Relaxed crystal structures

BiIn2Se4I (Pnma), relaxed in r2SCAN+rVV10:
{"group": "Pnma", "cell": {"a": 13.706, "b": 4.102, "c": 16.82}, "sites": [["Bi", "4c", 0.0392, 0.25, 0.1116], ["In", "4c", 0.243, 0.25, 0.4981], ["In", "4c", 0.3929, 0.25, 0.8624], ["Se", "4c", 0.1074, 0.25, 0.9601], ["Se", "4c", 0.2204, 0.25, 0.3348], ["Se", "4c", 0.3236, 0.25, 0.6426], ["Se", "4c", 0.3854, 0.25, 0.0176], ["I", "4c", 0.0625, 0.25, 0.7226]]}

BiI (C2/m), relaxed in r2SCAN+rVV10:
{"group": "C2/m", "cell": {"a": 14.805, "b": 4.363, "c": 10.571, "beta": 108.4}, "sites": [["Bi", "4i", 0.1772, 0, 0.4898], ["Bi", "4i", 0.2065, 0, 0.7896], ["I", "4i", 0.1354, 0, 0.1192], ["I", "4i", 0.4511, 0, 0.2739]]}

BiSe2 (C2/m), relaxed in r2SCAN+rVV10:
{"group": "C2/m", "cell": {"a": 16.75, "b": 4.163, "c": 12.066, "beta": 127.47}, "sites": [["Bi", "4i", 0.1102, 0, 0.394], ["Bi", "4i", 0.1987, 0, 0.0944], ["Se", "4i", 0.1552, 0, 0.8367], ["Se", "4i", 0.2895, 0, 0.6558], ["Se", "4i", 0.4152, 0, 0.4567], ["Se", "4i", 0.4636, 0, 0.0592]]}

Bi2InSe4I (C2/m), relaxed in r2SCAN+rVV10:
{"group": "C2/m", "cell": {"a": 13.167, "b": 4.066, "c": 9.603, "beta": 116.18}, "sites": [["Bi", "4i", 0.2117, 0, 0.7562], ["In", "2a", 0, 0, 0], ["Se", "4i", 0.1636, 0, 0.2987], ["Se", "4i", 0.3805, 0, 0.0624], ["I", "2d", 0, 0.5, 0.5]]}

Bi3In2Se7I (Pnma), relaxed in r2SCAN+rVV10:
{"group": "Pnma", "cell": {"a": 26.721, "b": 4.135, "c": 13.617}, "sites": [["Bi", "4c", 0.1568, 0.25, 0.2058], ["Bi", "4c", 0.3079, 0.25, 0.0529], ["Bi", "4c", 0.3153, 0.25, 0.4245], ["In", "4c", 0.0525, 0.25, 0.5372], ["In", "4c", 0.4646, 0.25, 0.5822], ["Se", "4c", 0.1198, 0.25, 0.0209], ["Se", "4c", 0.1376, 0.25, 0.45], ["Se", "4c", 0.2575, 0.25, 0.8758], ["Se", "4c", 0.2695, 0.25, 0.607], ["Se", "4c", 0.4123, 0.25, 0.7476], ["Se", "4c", 0.4739, 0.25, 0.3879], ["Se", "4c", 0.4887, 0.25, 0.1215], ["I", "4c", 0.1343, 0.25, 0.7338]]}

Bi2InSe4I (Cmcm), relaxed in r2SCAN+rVV10:
{"group": "Cmcm", "cell": {"a": 4.051, "b": 13.15, "c": 17.797}, "sites": [["Bi", "8f", 0, 0.2893, 0.1165], ["In", "4a", 0, 0, 0], ["Se", "8f", 0, 0.0663, 0.643], ["Se", "8f", 0, 0.3599, 0.5322], ["I", "4c", 0, 0.6716, 0.25]]}
